Relaxed surfaces of Mg3BN3 (P63cm)

Miller indices refer to the conventional cell with roughly a = 6.1 Å, c = 16.1 Å. A slab's termination, or an adsorbate's site, needn't be the most stable one. Unless it was free, the lattice is the bulk crystal's, which may come from another functional.

A (11-20) slab (24 B, 72 Mg and 72 N atoms), relaxed in r2SCAN:
168
Lattice="10.6003 0 0 0 16.0128 0 0 0 25.6568" pbc="T T F"
Mg 0 1.897 7.17
N 3.531 0.003 7.257
N 7.069 0.003 7.257
Mg 3.602 1.952 7.291
Mg 6.999 1.952 7.291
Mg 3.454 14.066 7.258
Mg 7.146 14.066 7.258
N 0 15.952 7.262
Mg 0 14.008 7.375
N 1.756 2.582 8.04
N 8.844 2.582 8.04
N 5.3 2.881 8.049
N 1.776 13.145 8.075
N 8.824 13.145 8.075
N 5.3 13.488 8.068
Mg 1.766 0.131 8.192
Mg 8.834 0.131 8.192
B 1.746 3.933 8.223
B 8.855 3.933 8.223
B 5.3 4.229 8.221
B 1.787 11.796 8.218
B 8.814 11.796 8.218
B 5.3 12.143 8.244
Mg 5.3 15.812 8.185
N 1.744 5.22 8.481
N 8.857 5.22 8.481
N 5.3 5.525 8.497
Mg 5.3 7.623 8.522
Mg 1.77 8.337 8.496
Mg 8.83 8.337 8.496
N 1.786 10.492 8.461
N 8.815 10.492 8.461
N 5.3 10.854 8.484
Mg 0 5.963 9.214
N 0 8.032 9.303
N 3.535 8.009 9.306
N 7.065 8.009 9.306
Mg 3.658 10.084 9.325
Mg 6.942 10.084 9.325
Mg 3.4 5.922 9.385
Mg 7.201 5.922 9.385
Mg 0 10.128 9.473
Mg 5.3 2.061 10.103
Mg 1.834 13.961 10.146
Mg 8.767 13.961 10.146
N 1.767 0.002 10.229
N 5.3 0.007 10.225
N 8.834 0.002 10.229
Mg 1.704 2.062 10.209
Mg 8.896 2.062 10.209
Mg 5.3 13.967 10.261
Mg 3.534 0.121 11.225
Mg 7.066 0.121 11.225
N 3.533 2.612 11.181
N 7.067 2.612 11.181
N 0 2.83 11.186
N 3.533 13.258 11.194
N 7.067 13.258 11.194
N 0 13.487 11.19
Mg 0 15.815 11.227
B 3.528 3.948 11.3
B 7.072 3.948 11.3
B 0 4.169 11.286
B 3.537 11.923 11.307
B 7.063 11.923 11.307
B 0 12.157 11.319
N 3.526 5.279 11.426
N 7.074 5.279 11.426
N 0 5.501 11.408
Mg 0 7.788 11.375
Mg 3.531 8.128 11.385
Mg 7.069 8.128 11.385
N 3.537 10.589 11.423
N 7.063 10.589 11.423
N 0 10.826 11.445
Mg 5.3 5.971 12.322
Mg 1.822 5.969 12.449
Mg 8.778 5.969 12.449
N 1.762 8.016 12.38
N 5.3 8.01 12.38
N 8.838 8.016 12.38
Mg 1.711 10.056 12.388
Mg 8.889 10.056 12.388
Mg 5.3 10.055 12.498
Mg 0 2.048 13.159
Mg 3.478 13.975 13.207
Mg 7.123 13.975 13.207
N 0 0.004 13.277
N 3.538 0.01 13.277
N 7.062 0.01 13.277
Mg 3.589 2.05 13.269
Mg 7.011 2.05 13.269
Mg 0 13.978 13.335
N 1.763 2.582 14.234
N 8.837 2.582 14.234
N 5.3 2.819 14.212
N 1.774 13.286 14.231
N 8.826 13.286 14.231
N 5.3 13.507 14.249
Mg 1.769 0.121 14.272
Mg 8.831 0.121 14.272
B 1.763 3.916 14.35
B 8.837 3.916 14.35
B 5.3 4.15 14.338
Mg 5.3 15.794 14.282
Mg 5.3 7.809 14.43
Mg 1.766 8.127 14.431
Mg 8.835 8.127 14.431
B 1.772 11.955 14.357
B 8.828 11.955 14.357
B 5.3 12.176 14.371
N 1.767 5.252 14.463
N 8.834 5.252 14.463
N 5.3 5.481 14.466
N 1.767 10.618 14.476
N 8.833 10.618 14.476
N 5.3 10.836 14.471
Mg 0 5.96 15.396
N 0 8.013 15.432
N 3.534 8.009 15.428
N 7.067 8.009 15.428
Mg 3.596 10.069 15.448
Mg 7.004 10.069 15.448
Mg 3.466 5.954 15.511
Mg 7.134 5.954 15.511
Mg 0 10.068 15.554
Mg 5.3 2.121 16.184
Mg 1.642 2.078 16.332
Mg 8.959 2.078 16.332
Mg 1.9 13.929 16.272
Mg 8.7 13.929 16.272
N 1.765 0.003 16.351
N 5.3 0.026 16.354
N 8.836 0.003 16.351
Mg 5.3 13.969 16.443
Mg 0 15.63 17.135
Mg 3.53 0.33 17.16
Mg 7.07 0.33 17.16
N 3.514 2.486 17.195
N 7.086 2.486 17.195
N 0 2.847 17.173
N 3.557 13.227 17.176
N 7.044 13.227 17.176
N 0 13.531 17.16
B 3.513 3.79 17.438
B 7.087 3.79 17.438
B 0 4.137 17.413
B 3.555 11.939 17.434
B 7.046 11.939 17.434
B 0 12.236 17.436
Mg 0 7.806 17.472
Mg 3.534 8.137 17.465
Mg 7.066 8.137 17.465
N 3.524 5.139 17.582
N 7.076 5.139 17.582
N 0 5.482 17.589
N 3.544 10.588 17.617
N 7.056 10.588 17.617
N 0 10.888 17.607
Mg 5.3 6.001 18.281
Mg 1.846 6.06 18.399
Mg 8.755 6.06 18.399
N 5.3 7.946 18.395
N 1.769 8.009 18.4
N 8.831 8.009 18.4
Mg 1.698 9.958 18.366
Mg 8.902 9.958 18.366
Mg 5.3 9.904 18.486

A (10-10) slab (12 B, 36 Mg and 36 N atoms), relaxed in r2SCAN:
84
Lattice="6.1201 0 0 0 16.0128 0 0 0 23.2601" pbc="T T F"
N 2.037 0.003 7.245
B 6.093 3.784 7.246
N 4.083 8.01 7.245
B 0.027 11.79 7.246
Mg 0.067 0.343 7.309
N 0.121 2.448 7.293
N 5.961 5.103 7.334
Mg 4.224 6.061 7.277
Mg 6.053 8.35 7.309
N 5.999 10.455 7.293
N 0.16 13.109 7.334
Mg 1.896 14.067 7.277
Mg 2.117 1.964 7.362
Mg 4.003 9.97 7.362
B 3.066 4.147 8.946
N 3.008 5.482 8.947
Mg 0.891 5.948 8.89
B 3.054 12.153 8.946
N 3.112 13.488 8.947
Mg 5.229 13.955 8.89
N 5.12 0.007 8.964
Mg 5.088 2.081 9.035
N 3.12 2.808 8.961
Mg 3.013 7.814 8.987
N 1.001 8.013 8.964
Mg 1.032 10.088 9.035
N 3 10.814 8.961
Mg 3.107 15.82 8.987
Mg 0.025 0.035 10.741
N 2.07 0.007 10.746
Mg 2.091 2.048 10.697
N 4.05 8.013 10.746
Mg 6.095 8.041 10.741
Mg 4.029 10.054 10.697
N 0.039 2.653 10.782
B 0.007 3.993 10.765
N 6.095 5.332 10.755
Mg 4.079 5.971 10.789
N 6.081 10.66 10.782
B 6.113 11.999 10.765
N 0.025 13.338 10.755
Mg 2.042 13.977 10.789
Mg 3.085 0.035 12.519
N 5.13 0.007 12.514
N 3.099 2.653 12.478
B 3.067 3.993 12.495
N 3.035 5.332 12.505
Mg 1.019 5.971 12.471
N 0.99 8.013 12.514
Mg 3.035 8.041 12.519
N 3.021 10.66 12.478
B 3.053 11.999 12.495
N 3.085 13.338 12.505
Mg 5.102 13.977 12.471
Mg 5.152 2.048 12.564
Mg 0.969 10.054 12.564
Mg 2.028 2.081 14.225
Mg 4.092 10.088 14.225
N 2.06 0.007 14.296
N 0.06 2.808 14.299
B 0.006 4.147 14.314
N 6.068 5.482 14.313
Mg 6.073 7.814 14.273
N 4.061 8.013 14.296
N 6.06 10.814 14.299
B 6.114 12.153 14.314
N 0.052 13.488 14.313
Mg 0.047 15.82 14.273
Mg 3.951 5.948 14.37
Mg 2.169 13.955 14.37
Mg 5.177 1.964 15.898
N 2.9 5.103 15.926
Mg 0.943 9.97 15.898
N 3.22 13.109 15.926
N 5.097 0.003 16.015
Mg 3.127 0.343 15.951
N 3.181 2.448 15.967
B 3.033 3.784 16.014
Mg 1.164 6.061 15.983
N 1.023 8.01 16.015
Mg 2.993 8.35 15.951
N 2.939 10.455 15.967
B 3.088 11.79 16.014
Mg 4.956 14.067 15.983
